Relaxed crystal structures

DyAgSe2 (P212121), relaxed in r2SCAN:
{"group": "P2_12_12_1", "cell": {"a": 4.224, "b": 6.815, "c": 13.773}, "sites": [["Ag", "4a", 0.0085, 0.2057, 0.374], ["Dy", "4a", 0.2274, 0.7069, 0.3725], ["Se", "4a", 0.2281, 0.5887, 0.7263], ["Se", "4a", 0.2328, 0.9908, 0.5262]]}

LiYS2 (P212121), relaxed in r2SCAN:
{"group": "P2_12_12_1", "cell": {"a": 3.902, "b": 6.582, "c": 12.793}, "sites": [["Li", "4a", -0.2569, 0.1623, 0.3918], ["Y", "4a", 0.2479, 0.6675, 0.3709], ["S", "4a", 0.2481, 0.6712, 0.7502], ["S", "4a", 0.2476, 0.9966, 0.5036]]}

LiAlS2 (P212121), relaxed in r2SCAN:
{"group": "P2_12_12_1", "cell": {"a": 7.961, "b": 6.571, "c": 6.259}, "sites": [["Li", "4a", 0.6352, 0.0931, 0.8309], ["Al", "4a", 0.126, 0.0737, 0.6713], ["S", "4a", 0.143, 0.0691, 0.3086], ["S", "4a", 0.616, 0.0967, 0.228]]}

LiAlSe2 (P212121), relaxed in r2SCAN:
{"group": "P2_12_12_1", "cell": {"a": 8.401, "b": 6.926, "c": 6.583}, "sites": [["Li", "4a", 0.6354, 0.097, 0.8375], ["Al", "4a", 0.1258, 0.0736, 0.6696], ["Se", "4a", 0.1395, 0.0673, 0.3035], ["Se", "4a", 0.6184, 0.0937, 0.2317]]}

LiAlS2 (P41212), relaxed in r2SCAN:
{"group": "P4_12_12", "cell": {"a": 6.394, "c": 8.02}, "sites": [["Li", "4a", 0.823, 0.823, 0], ["Al", "4a", 0.1756, 0.1756, 0], ["S", "8b", 0.3224, 0.2924, 0.7643]]}
